Relaxed structures from a DFT study of an adlayer of EtCp on Ru(10-11)

They can include metastable forms and reference structures, such as a clean host or a free molecule. Learned potentials proposed many of the starting structures, and made any amorphous part.

A slab (C14H18Ru96), relaxed in rev-vdW-DF2 with the first 48 atoms held:
128
Lattice="12.7002 0 0 -2.2867 12.4927 0 0 0 27.5" pbc="T T F"
Ru -0.196 1.928 6
Ru 6.154 1.928 6
Ru 1.54 4.01 6
Ru 7.89 4.01 6
Ru 3.275 6.092 6
Ru 9.625 6.092 6
Ru -1.339 8.174 6
Ru 5.011 8.174 6
Ru 0.396 10.256 6
Ru 6.746 10.256 6
Ru 2.132 12.338 6
Ru 8.482 12.338 6
Ru 2.401 1.528 6.343
Ru 8.751 1.528 6.343
Ru 4.136 3.61 6.343
Ru 10.486 3.61 6.343
Ru -0.478 5.692 6.343
Ru 5.872 5.692 6.343
Ru 1.257 7.774 6.343
Ru 7.607 7.774 6.343
Ru 2.993 9.856 6.343
Ru 9.343 9.856 6.343
Ru -1.622 11.938 6.343
Ru 4.728 11.938 6.343
Ru 4.419 1.61 8.058
Ru 10.769 1.61 8.058
Ru -0.196 3.692 8.058
Ru 6.154 3.692 8.058
Ru 1.54 5.774 8.058
Ru 7.89 5.774 8.058
Ru 3.275 7.856 8.058
Ru 9.625 7.856 8.058
Ru -1.339 9.939 8.058
Ru 5.011 9.939 8.058
Ru 0.396 12.021 8.058
Ru 6.746 12.021 8.058
Ru 0.665 1.21 8.401
Ru 7.015 1.21 8.401
Ru 2.401 3.292 8.401
Ru 8.751 3.292 8.401
Ru 4.136 5.374 8.401
Ru 10.486 5.374 8.401
Ru -0.478 7.456 8.401
Ru 5.872 7.456 8.401
Ru 1.257 9.539 8.401
Ru 7.607 9.539 8.401
Ru 2.993 11.621 8.401
Ru 9.343 11.621 8.401
Ru 2.672 1.305 10.127
Ru 10.762 3.384 10.141
Ru -0.21 5.461 10.118
Ru 1.528 7.55 10.124
Ru 9.619 9.63 10.142
Ru -1.352 11.705 10.124
Ru 9.031 1.298 10.15
Ru 4.399 3.384 10.176
Ru 6.145 5.46 10.154
Ru 7.886 7.544 10.152
Ru 3.253 9.632 10.163
Ru 5.002 11.706 10.154
Ru 5.263 0.89 10.493
Ru 11.625 0.893 10.471
Ru 0.678 2.987 10.488
Ru 6.999 2.98 10.475
Ru 2.391 5.08 10.494
Ru 8.738 5.054 10.479
Ru 4.123 7.135 10.497
Ru 10.481 7.139 10.471
Ru -0.468 9.232 10.487
Ru 5.853 9.224 10.478
Ru 1.245 11.328 10.49
Ru 7.594 11.299 10.481
Ru 0.938 0.949 12.129
Ru 7.354 0.955 12.128
Ru 9.064 3.034 12.138
Ru 10.791 5.112 12.136
Ru -0.206 7.197 12.125
Ru 6.205 7.207 12.136
Ru 7.921 9.28 12.14
Ru 9.649 11.359 12.137
Ru 2.706 3.033 12.201
Ru 4.462 5.099 12.227
Ru 1.569 9.274 12.194
Ru 3.316 11.349 12.213
Ru 9.904 0.581 12.425
Ru 5.337 2.629 12.429
Ru 11.612 2.643 12.418
Ru 7.072 4.756 12.42
Ru 8.761 6.826 12.426
Ru 4.183 8.877 12.421
Ru 10.468 8.891 12.418
Ru 5.927 10.995 12.423
Ru 3.527 0.563 12.469
Ru 0.61 4.746 12.486
Ru 2.386 6.809 12.468
Ru -0.531 10.987 12.488
C 3.136 3.438 14.286
C 1.8 4.044 14.268
C 4.152 4.522 14.331
C 1.951 5.518 14.305
C 3.409 5.796 14.258
C 2.052 9.66 14.267
C 0.699 10.229 14.252
C 3.037 10.772 14.303
C 0.81 11.709 14.296
C 2.262 12.023 14.252
H 6.176 2.53 14.526
H 4.952 0.408 14.761
H 0.98 3.541 14.787
H 3.833 6.662 14.773
H 2.246 8.748 14.844
H -0.108 9.706 14.77
H 3.291 2.514 14.851
H 6.15 5.097 14.924
H 1.299 6.107 14.955
H 4.787 9.716 15
H 4.964 11.474 14.975
H 0.15 12.275 14.959
C 4.25 10.662 15.211
C 5.342 4.428 15.278
C 5.887 3.019 15.491
H 5.162 2.369 16.003
H 6.811 3.039 16.087
H 5.029 4.834 16.261
C 3.874 10.716 16.699
H 3.391 11.673 16.947
H 3.175 9.908 16.961
H 4.768 10.613 17.33

A slab (C14H18Ru96), relaxed in rev-vdW-DF2 with the first 48 atoms held:
128
Lattice="12.7002 0 0 -2.2867 12.4927 0 0 0 27.5" pbc="T T F"
Ru -0.196 1.928 6
Ru 6.154 1.928 6
Ru 1.54 4.01 6
Ru 7.89 4.01 6
Ru 3.275 6.092 6
Ru 9.625 6.092 6
Ru -1.339 8.174 6
Ru 5.011 8.174 6
Ru 0.396 10.256 6
Ru 6.746 10.256 6
Ru 2.132 12.338 6
Ru 8.482 12.338 6
Ru 2.401 1.528 6.343
Ru 8.751 1.528 6.343
Ru 4.136 3.61 6.343
Ru 10.486 3.61 6.343
Ru -0.478 5.692 6.343
Ru 5.872 5.692 6.343
Ru 1.257 7.774 6.343
Ru 7.607 7.774 6.343
Ru 2.993 9.856 6.343
Ru 9.343 9.856 6.343
Ru -1.622 11.938 6.343
Ru 4.728 11.938 6.343
Ru 4.419 1.61 8.058
Ru 10.769 1.61 8.058
Ru -0.196 3.692 8.058
Ru 6.154 3.692 8.058
Ru 1.54 5.774 8.058
Ru 7.89 5.774 8.058
Ru 3.275 7.856 8.058
Ru 9.625 7.856 8.058
Ru -1.339 9.939 8.058
Ru 5.011 9.939 8.058
Ru 0.396 12.021 8.058
Ru 6.746 12.021 8.058
Ru 0.665 1.21 8.401
Ru 7.015 1.21 8.401
Ru 2.401 3.292 8.401
Ru 8.751 3.292 8.401
Ru 4.136 5.374 8.401
Ru 10.486 5.374 8.401
Ru -0.478 7.456 8.401
Ru 5.872 7.456 8.401
Ru 1.257 9.539 8.401
Ru 7.607 9.539 8.401
Ru 2.993 11.621 8.401
Ru 9.343 11.621 8.401
Ru 9.021 1.306 10.142
Ru 10.759 3.384 10.125
Ru -0.206 5.464 10.126
Ru 1.523 7.551 10.141
Ru 3.268 9.628 10.138
Ru 5.003 11.707 10.137
Ru 2.67 1.303 10.17
Ru 4.399 3.38 10.151
Ru 6.145 5.466 10.152
Ru 7.889 7.539 10.178
Ru 9.615 9.627 10.156
Ru -1.35 11.72 10.154
Ru 5.267 0.894 10.482
Ru 11.63 0.915 10.49
Ru 0.653 2.987 10.486
Ru 6.999 2.98 10.489
Ru 2.381 5.052 10.491
Ru 8.735 5.062 10.473
Ru 4.134 7.15 10.487
Ru 10.479 7.151 10.47
Ru -0.487 9.234 10.49
Ru 5.868 9.221 10.473
Ru 1.252 11.316 10.481
Ru 7.597 11.307 10.484
Ru 9.063 3.041 12.141
Ru 4.425 5.125 12.124
Ru 10.762 5.145 12.13
Ru -0.18 7.198 12.14
Ru 3.303 11.363 12.142
Ru 9.643 11.38 12.129
Ru 0.977 0.953 12.201
Ru 7.326 0.955 12.151
Ru 2.717 3.024 12.212
Ru 6.167 7.167 12.191
Ru 1.562 9.282 12.151
Ru 7.941 9.3 12.175
Ru 3.588 0.53 12.437
Ru 9.877 0.591 12.413
Ru 5.324 2.662 12.413
Ru 7.007 4.672 12.42
Ru 2.379 6.837 12.41
Ru 10.547 8.929 12.423
Ru -0.477 10.943 12.414
Ru 11.582 2.675 12.485
Ru 0.643 4.787 12.483
Ru 8.787 6.785 12.526
Ru 4.098 8.907 12.455
Ru 5.862 11.023 12.451
C 5.741 8.369 14.073
C 6.702 9.507 14.069
C 0.135 1.889 14.243
C 1.666 3.711 14.238
C 1.498 1.343 14.273
C 2.462 2.473 14.304
C 0.218 3.372 14.284
C 6.489 7.132 14.33
C 8.039 8.95 14.299
C 7.936 7.476 14.412
H 4.737 8.49 14.55
H 6.429 10.475 14.55
H 2.045 4.603 14.745
H 1.705 0.434 14.848
H 12.034 1.355 14.759
H 4.884 5.798 14.827
H 8.824 9.513 14.809
H 4.407 3.176 14.927
H 4.198 1.423 15.033
H -0.443 3.926 14.955
H 6.491 5.071 14.966
H 8.57 6.948 15.14
C 3.682 2.386 15.205
C 5.919 6.005 15.158
C 3.323 2.515 16.693
C 5.94 6.315 16.662
H 2.867 3.493 16.907
H 5.346 7.216 16.881
H 2.608 1.735 16.996
H 6.965 6.49 17.02
H 5.516 5.479 17.236
H 4.222 2.412 17.319

A slab (C21H27Ru96), relaxed in rev-vdW-DF2 with the first 48 atoms held:
144
Lattice="12.7002 0 0 -2.2867 12.4927 0 0 0 27.5" pbc="T T F"
Ru -0.196 1.928 6
Ru 6.154 1.928 6
Ru 1.54 4.01 6
Ru 7.89 4.01 6
Ru 3.275 6.092 6
Ru 9.625 6.092 6
Ru -1.339 8.174 6
Ru 5.011 8.174 6
Ru 0.396 10.256 6
Ru 6.746 10.256 6
Ru 2.132 12.338 6
Ru 8.482 12.338 6
Ru 2.401 1.528 6.343
Ru 8.751 1.528 6.343
Ru 4.136 3.61 6.343
Ru 10.486 3.61 6.343
Ru -0.478 5.692 6.343
Ru 5.872 5.692 6.343
Ru 1.257 7.774 6.343
Ru 7.607 7.774 6.343
Ru 2.993 9.856 6.343
Ru 9.343 9.856 6.343
Ru -1.622 11.938 6.343
Ru 4.728 11.938 6.343
Ru 4.419 1.61 8.058
Ru 10.769 1.61 8.058
Ru -0.196 3.692 8.058
Ru 6.154 3.692 8.058
Ru 1.54 5.774 8.058
Ru 7.89 5.774 8.058
Ru 3.275 7.856 8.058
Ru 9.625 7.856 8.058
Ru -1.339 9.939 8.058
Ru 5.011 9.939 8.058
Ru 0.396 12.021 8.058
Ru 6.746 12.021 8.058
Ru 0.665 1.21 8.401
Ru 7.015 1.21 8.401
Ru 2.401 3.292 8.401
Ru 8.751 3.292 8.401
Ru 4.136 5.374 8.401
Ru 10.486 5.374 8.401
Ru -0.478 7.456 8.401
Ru 5.872 7.456 8.401
Ru 1.257 9.539 8.401
Ru 7.607 9.539 8.401
Ru 2.993 11.621 8.401
Ru 9.343 11.621 8.401
Ru 2.674 1.293 10.122
Ru 4.411 3.385 10.123
Ru 1.523 7.543 10.126
Ru 7.878 7.544 10.123
Ru 3.268 9.636 10.126
Ru 9.623 9.63 10.122
Ru -1.352 11.713 10.132
Ru 9.022 1.297 10.151
Ru 10.762 3.385 10.151
Ru -0.207 5.472 10.169
Ru 6.129 5.478 10.151
Ru 4.994 11.711 10.17
Ru 5.274 0.914 10.491
Ru 11.62 0.9 10.482
Ru 0.656 2.982 10.468
Ru 7.004 2.975 10.493
Ru 2.404 5.071 10.485
Ru 8.748 5.067 10.493
Ru 10.464 7.14 10.491
Ru 4.108 7.162 10.49
Ru -0.49 9.206 10.486
Ru 5.858 9.215 10.485
Ru 1.27 11.317 10.487
Ru 7.598 11.311 10.469
Ru 0.98 0.943 12.134
Ru 2.696 3.018 12.114
Ru 9.07 3.026 12.128
Ru 1.553 9.292 12.123
Ru 7.931 9.297 12.115
Ru 9.663 11.359 12.134
Ru 7.346 0.936 12.213
Ru 4.455 5.101 12.191
Ru 10.815 5.098 12.213
Ru -0.16 7.189 12.206
Ru 6.198 7.192 12.191
Ru 3.313 11.356 12.206
Ru 9.951 0.577 12.415
Ru 11.637 2.6 12.414
Ru 0.705 4.684 12.427
Ru 7.043 4.716 12.408
Ru -0.484 10.99 12.406
Ru 5.933 10.956 12.427
Ru 3.498 0.572 12.487
Ru 5.274 2.641 12.472
Ru 2.416 6.831 12.478
Ru 8.765 6.829 12.472
Ru 4.129 8.886 12.48
Ru 10.481 8.949 12.488
C 3.615 6.023 14.241
C -1.284 7.855 14.25
C 5.136 7.851 14.245
C 7.08 0.406 14.324
C 4.845 1.33 14.3
C 6.294 1.653 14.253
C 4.981 5.471 14.258
C 11.292 5.455 14.324
C 9.922 6.003 14.252
C -0.49 6.619 14.275
C 5.928 6.609 14.26
C 3.685 7.512 14.34
C 9.978 7.486 14.3
C 3.815 11.784 14.275
C 2.456 12.341 14.25
H 0.911 3.843 14.595
H 6.783 10.898 14.604
H 6.693 2.533 14.767
H 5.191 4.572 14.848
H 2.83 5.471 14.764
H 9.129 5.451 14.766
H 0.441 6.593 14.847
H 6.85 6.565 14.849
H -0.908 8.74 14.771
H 5.535 8.722 14.771
H 4.009 10.874 14.846
H 1.654 11.811 14.772
H 9.09 0.984 14.88
H 11.077 3.377 14.886
H 4.179 1.891 14.961
H 9.306 8.039 14.961
H 1.782 7.984 15.248
C 8.274 0.343 15.271
C 11.568 4.293 15.272
H 2.936 9.298 15.29
C 2.849 8.206 15.408
C 0.344 4.014 15.541
C 6.521 11.433 15.547
H 0.468 3.093 16.13
H 0.826 4.838 16.089
H 5.796 10.818 16.103
H 7.452 11.476 16.131
H 7.971 0.801 16.234
H 11.069 4.513 16.238
C 3.262 7.8 16.829
H 3.137 6.717 16.985
H 4.319 8.043 17.019
H 2.651 8.325 17.578

A slab (C21H27Ru96), relaxed in rev-vdW-DF2 with the first 48 atoms held:
144
Lattice="12.7002 0 0 -2.2867 12.4927 0 0 0 27.5" pbc="T T F"
Ru -0.196 1.928 6
Ru 6.154 1.928 6
Ru 1.54 4.01 6
Ru 7.89 4.01 6
Ru 3.275 6.092 6
Ru 9.625 6.092 6
Ru -1.339 8.174 6
Ru 5.011 8.174 6
Ru 0.396 10.256 6
Ru 6.746 10.256 6
Ru 2.132 12.338 6
Ru 8.482 12.338 6
Ru 2.401 1.528 6.343
Ru 8.751 1.528 6.343
Ru 4.136 3.61 6.343
Ru 10.486 3.61 6.343
Ru -0.478 5.692 6.343
Ru 5.872 5.692 6.343
Ru 1.257 7.774 6.343
Ru 7.607 7.774 6.343
Ru 2.993 9.856 6.343
Ru 9.343 9.856 6.343
Ru -1.622 11.938 6.343
Ru 4.728 11.938 6.343
Ru 4.419 1.61 8.058
Ru 10.769 1.61 8.058
Ru -0.196 3.692 8.058
Ru 6.154 3.692 8.058
Ru 1.54 5.774 8.058
Ru 7.89 5.774 8.058
Ru 3.275 7.856 8.058
Ru 9.625 7.856 8.058
Ru -1.339 9.939 8.058
Ru 5.011 9.939 8.058
Ru 0.396 12.021 8.058
Ru 6.746 12.021 8.058
Ru 0.665 1.21 8.401
Ru 7.015 1.21 8.401
Ru 2.401 3.292 8.401
Ru 8.751 3.292 8.401
Ru 4.136 5.374 8.401
Ru 10.486 5.374 8.401
Ru -0.478 7.456 8.401
Ru 5.872 7.456 8.401
Ru 1.257 9.539 8.401
Ru 7.607 9.539 8.401
Ru 2.993 11.621 8.401
Ru 9.343 11.621 8.401
Ru 2.676 1.297 10.147
Ru 9.026 1.298 10.133
Ru -0.206 5.472 10.139
Ru 1.527 7.549 10.115
Ru 7.87 7.551 10.146
Ru 3.266 9.634 10.112
Ru -1.342 11.71 10.147
Ru 4.991 11.708 10.128
Ru 4.41 3.383 10.15
Ru 10.762 3.38 10.176
Ru 6.131 5.468 10.161
Ru 9.62 9.628 10.177
Ru 5.278 0.905 10.475
Ru 11.617 0.893 10.483
Ru 0.65 2.994 10.474
Ru 7.021 2.985 10.482
Ru 2.398 5.064 10.487
Ru 8.736 5.07 10.494
Ru 10.459 7.132 10.486
Ru 4.12 7.152 10.489
Ru -0.492 9.231 10.473
Ru 5.865 9.211 10.507
Ru 1.253 11.302 10.472
Ru 7.602 11.314 10.487
Ru 7.297 0.937 12.133
Ru 0.981 0.984 12.123
Ru 2.697 3.014 12.133
Ru -0.163 7.233 12.118
Ru 1.545 9.299 12.123
Ru 3.3 11.352 12.135
Ru 9.059 2.989 12.189
Ru 4.431 5.103 12.195
Ru 10.842 5.139 12.208
Ru 6.154 7.176 12.195
Ru 7.918 9.256 12.192
Ru 9.699 11.389 12.197
Ru 9.866 0.539 12.436
Ru 3.55 0.573 12.419
Ru 5.265 2.6 12.419
Ru 7.021 4.684 12.438
Ru 0.712 4.756 12.409
Ru 8.763 6.785 12.431
Ru -0.407 11.017 12.423
Ru 5.844 11 12.436
Ru 11.678 2.639 12.509
Ru 2.355 6.837 12.485
Ru 4.088 8.923 12.496
Ru 10.539 8.889 12.514
C 8.669 4.148 14.102
C 9.618 5.295 14.109
C 7.505 10.442 14.089
C 8.461 11.581 14.095
C 9.454 2.932 14.315
C 4.872 5.486 14.274
C 3.501 6.011 14.268
C 5.796 6.644 14.269
C 4.979 7.868 14.272
C 8.287 9.221 14.305
C 9.81 11.061 14.339
C 10.887 3.293 14.423
C 10.968 4.778 14.353
C 3.539 7.494 14.361
C 9.723 9.576 14.411
H 10.46 0.051 14.574
H 7.675 4.227 14.59
H 9.329 6.262 14.579
H 6.511 10.56 14.575
H 9.03 2.062 14.821
H 5.101 4.584 14.85
H 2.718 5.438 14.77
H 7.876 8.359 14.834
H 5.343 8.74 14.825
H 0.433 0.376 14.868
H -0.691 6.587 14.863
H 6.714 6.604 14.865
H 0.3 5.127 14.968
H -0.861 11.414 14.978
H 10.354 9.048 15.144
H 11.523 2.764 15.15
C -0.715 5.529 15.179
H 1.598 7.932 15.191
H 2.719 9.291 15.219
C -1.88 11.808 15.177
C 2.651 8.202 15.378
C 11.704 5.431 16.685
C 10.517 11.702 16.679
C 3.038 7.85 16.821
H 10.714 5.85 16.924
H 9.523 12.117 16.906
H 11.72 4.386 17.03
H 2.942 6.769 17.006
H 4.08 8.134 17.034
H 10.529 10.655 17.018
H -0.242 5.99 17.259
H -1.438 12.258 17.266
H 2.39 8.378 17.537

A slab (C21H27Ru96), relaxed in rev-vdW-DF2 with the first 48 atoms held:
144
Lattice="12.7002 0 0 -2.2867 12.4927 0 0 0 27.5" pbc="T T F"
Ru -0.196 1.928 6
Ru 6.154 1.928 6
Ru 1.54 4.01 6
Ru 7.89 4.01 6
Ru 3.275 6.092 6
Ru 9.625 6.092 6
Ru -1.339 8.174 6
Ru 5.011 8.174 6
Ru 0.396 10.256 6
Ru 6.746 10.256 6
Ru 2.132 12.338 6
Ru 8.482 12.338 6
Ru 2.401 1.528 6.343
Ru 8.751 1.528 6.343
Ru 4.136 3.61 6.343
Ru 10.486 3.61 6.343
Ru -0.478 5.692 6.343
Ru 5.872 5.692 6.343
Ru 1.257 7.774 6.343
Ru 7.607 7.774 6.343
Ru 2.993 9.856 6.343
Ru 9.343 9.856 6.343
Ru -1.622 11.938 6.343
Ru 4.728 11.938 6.343
Ru 4.419 1.61 8.058
Ru 10.769 1.61 8.058
Ru -0.196 3.692 8.058
Ru 6.154 3.692 8.058
Ru 1.54 5.774 8.058
Ru 7.89 5.774 8.058
Ru 3.275 7.856 8.058
Ru 9.625 7.856 8.058
Ru -1.339 9.939 8.058
Ru 5.011 9.939 8.058
Ru 0.396 12.021 8.058
Ru 6.746 12.021 8.058
Ru 0.665 1.21 8.401
Ru 7.015 1.21 8.401
Ru 2.401 3.292 8.401
Ru 8.751 3.292 8.401
Ru 4.136 5.374 8.401
Ru 10.486 5.374 8.401
Ru -0.478 7.456 8.401
Ru 5.872 7.456 8.401
Ru 1.257 9.539 8.401
Ru 7.607 9.539 8.401
Ru 2.993 11.621 8.401
Ru 9.343 11.621 8.401
Ru 9.023 1.301 10.136
Ru 4.404 3.376 10.148
Ru 10.758 3.38 10.116
Ru -0.209 5.463 10.12
Ru 6.15 5.461 10.149
Ru 3.26 9.627 10.133
Ru 9.608 9.628 10.114
Ru -1.349 11.724 10.124
Ru 5.009 11.708 10.138
Ru 2.666 1.301 10.172
Ru 7.885 7.544 10.165
Ru 1.515 7.555 10.162
Ru 5.268 0.891 10.473
Ru 11.641 0.914 10.488
Ru 0.658 2.996 10.492
Ru 7.005 2.975 10.486
Ru 2.383 5.054 10.493
Ru 8.737 5.061 10.465
Ru 4.126 7.148 10.485
Ru 10.494 7.156 10.485
Ru -0.5 9.245 10.508
Ru 5.859 9.214 10.473
Ru 1.242 11.29 10.495
Ru 7.603 11.298 10.476
Ru 7.329 0.952 12.145
Ru 9.065 3.033 12.133
Ru 4.446 5.109 12.122
Ru 10.752 5.117 12.122
Ru 3.327 11.363 12.131
Ru 9.636 11.387 12.114
Ru 0.976 0.961 12.203
Ru 2.727 3.016 12.224
Ru -0.178 7.189 12.18
Ru 6.176 7.16 12.188
Ru 7.952 9.297 12.164
Ru 1.582 9.258 12.255
Ru 3.604 0.544 12.427
Ru 9.884 0.584 12.413
Ru 5.33 2.664 12.411
Ru 7.018 4.67 12.418
Ru 2.43 6.788 12.418
Ru 4.146 8.912 12.436
Ru 11.58 2.669 12.488
Ru 0.655 4.735 12.473
Ru 8.781 6.778 12.508
Ru 10.522 8.938 12.482
Ru -0.479 10.99 12.461
Ru 5.877 11.021 12.452
C 5.778 8.366 14.07
C 6.726 9.51 14.062
C 1.409 1.37 14.287
C 0.071 1.974 14.272
C 2.423 2.456 14.33
C 0.218 3.449 14.311
C 1.676 3.728 14.259
C 6.529 7.131 14.325
C 0.153 7.593 14.277
C -1.162 8.247 14.32
C 1.199 8.648 14.335
C 8.067 8.961 14.285
C -0.964 9.709 14.337
C 0.504 9.945 14.272
C 7.975 7.483 14.401
H 6.449 10.477 14.546
H 4.436 0.457 14.555
H 4.788 8.482 14.555
H 11.952 1.47 14.793
H 2.099 4.596 14.775
H 4.935 5.787 14.838
H 0.302 6.668 14.847
H 8.836 9.536 14.806
H 0.957 10.797 14.784
H 1.567 0.446 14.852
H 4.429 3.02 14.905
H 10.719 7.766 14.858
H -0.434 4.037 14.961
H 6.548 5.089 15.016
H -1.593 10.345 14.965
H 8.598 6.96 15.145
H 2.879 7.543 15.126
C 5.963 6.019 15.177
H 3.038 9.309 15.22
C 3.615 2.367 15.277
C 2.323 8.477 15.339
C 4.151 0.958 15.513
H 3.42 0.32 16.032
H 5.073 0.982 16.111
H 3.308 2.794 16.253
C 5.958 6.374 16.671
C 1.81 8.444 16.786
H 5.349 7.273 16.856
H 1.108 7.612 16.945
H 6.975 6.576 17.038
H 1.286 9.379 17.037
H 5.54 5.549 17.266
H 2.645 8.322 17.493

A slab (C21H27Ru96), relaxed in rev-vdW-DF2 with the first 48 atoms held:
144
Lattice="12.7002 0 0 -2.2867 12.4927 0 0 0 27.5" pbc="T T F"
Ru -0.196 1.928 6
Ru 6.154 1.928 6
Ru 1.54 4.01 6
Ru 7.89 4.01 6
Ru 3.275 6.092 6
Ru 9.625 6.092 6
Ru -1.339 8.174 6
Ru 5.011 8.174 6
Ru 0.396 10.256 6
Ru 6.746 10.256 6
Ru 2.132 12.338 6
Ru 8.482 12.338 6
Ru 2.401 1.528 6.343
Ru 8.751 1.528 6.343
Ru 4.136 3.61 6.343
Ru 10.486 3.61 6.343
Ru -0.478 5.692 6.343
Ru 5.872 5.692 6.343
Ru 1.257 7.774 6.343
Ru 7.607 7.774 6.343
Ru 2.993 9.856 6.343
Ru 9.343 9.856 6.343
Ru -1.622 11.938 6.343
Ru 4.728 11.938 6.343
Ru 4.419 1.61 8.058
Ru 10.769 1.61 8.058
Ru -0.196 3.692 8.058
Ru 6.154 3.692 8.058
Ru 1.54 5.774 8.058
Ru 7.89 5.774 8.058
Ru 3.275 7.856 8.058
Ru 9.625 7.856 8.058
Ru -1.339 9.939 8.058
Ru 5.011 9.939 8.058
Ru 0.396 12.021 8.058
Ru 6.746 12.021 8.058
Ru 0.665 1.21 8.401
Ru 7.015 1.21 8.401
Ru 2.401 3.292 8.401
Ru 8.751 3.292 8.401
Ru 4.136 5.374 8.401
Ru 10.486 5.374 8.401
Ru -0.478 7.456 8.401
Ru 5.872 7.456 8.401
Ru 1.257 9.539 8.401
Ru 7.607 9.539 8.401
Ru 2.993 11.621 8.401
Ru 9.343 11.621 8.401
Ru 2.676 1.297 10.148
Ru 9.024 1.297 10.131
Ru -0.206 5.471 10.139
Ru 1.527 7.549 10.115
Ru 7.872 7.551 10.148
Ru 3.264 9.634 10.11
Ru -1.339 11.71 10.147
Ru 4.99 11.708 10.129
Ru 4.411 3.383 10.151
Ru 10.762 3.381 10.175
Ru 6.131 5.468 10.162
Ru 9.62 9.625 10.178
Ru 5.276 0.906 10.476
Ru 11.617 0.9 10.476
Ru 0.651 2.996 10.473
Ru 7.021 2.985 10.482
Ru 2.399 5.065 10.488
Ru 8.736 5.071 10.495
Ru 10.459 7.131 10.487
Ru 4.12 7.152 10.491
Ru -0.492 9.228 10.473
Ru 5.865 9.211 10.507
Ru 1.253 11.302 10.474
Ru 7.601 11.311 10.486
Ru 7.297 0.935 12.133
Ru 0.982 0.982 12.123
Ru 2.699 3.015 12.134
Ru -0.165 7.232 12.119
Ru 1.541 9.299 12.123
Ru 3.3 11.352 12.136
Ru 9.055 2.987 12.187
Ru 4.433 5.105 12.197
Ru 10.841 5.132 12.212
Ru 6.154 7.18 12.194
Ru 7.926 9.257 12.199
Ru 9.694 11.394 12.168
Ru 9.863 0.537 12.433
Ru 3.548 0.573 12.423
Ru 5.266 2.601 12.42
Ru 7.023 4.687 12.439
Ru 0.711 4.754 12.408
Ru 8.765 6.785 12.432
Ru -0.413 11.023 12.424
Ru 5.845 10.996 12.436
Ru 11.675 2.63 12.505
Ru 2.354 6.837 12.484
Ru 4.088 8.921 12.498
Ru 10.542 8.894 12.522
C 8.673 4.143 14.105
C 9.643 5.273 14.121
C 7.538 10.438 14.091
C 8.48 11.59 14.077
C 9.433 2.912 14.313
C 4.877 5.503 14.275
C 3.502 6.017 14.27
C 5.792 6.667 14.271
C 4.964 7.885 14.284
C 8.336 9.227 14.31
C 9.829 11.062 14.29
C 10.872 3.245 14.421
C 10.983 4.728 14.356
C 3.529 7.5 14.367
C 9.775 9.585 14.452
H 10.485 0.059 14.559
H 7.678 4.241 14.589
H 9.363 6.241 14.591
H 6.546 10.551 14.581
H 8.993 2.048 14.815
H 2.722 5.437 14.771
H -0.574 6.486 14.847
H 7.928 8.365 14.845
H 5.322 8.758 14.839
H -2.095 11.651 14.788
H 5.112 4.602 14.851
H 0.336 4.974 14.935
H 6.711 6.633 14.868
H 11.502 2.7 15.141
C -0.653 5.432 15.164
H 1.575 7.932 15.172
H 2.695 9.291 15.225
C 2.626 8.2 15.375
H 10.541 7.857 15.492
H -1.049 9.226 15.452
C 10.588 8.955 15.573
C -0.907 5.347 16.676
C 2.989 7.838 16.821
H 10.828 5.809 16.935
H 11.773 4.303 17.022
H 2.885 6.756 16.998
C 10.093 9.382 16.964
H 4.029 8.115 17.052
H 9.041 9.093 17.116
H 10.163 10.473 17.091
H -0.118 5.877 17.233
H 2.332 8.364 17.53
H 10.693 8.909 17.756
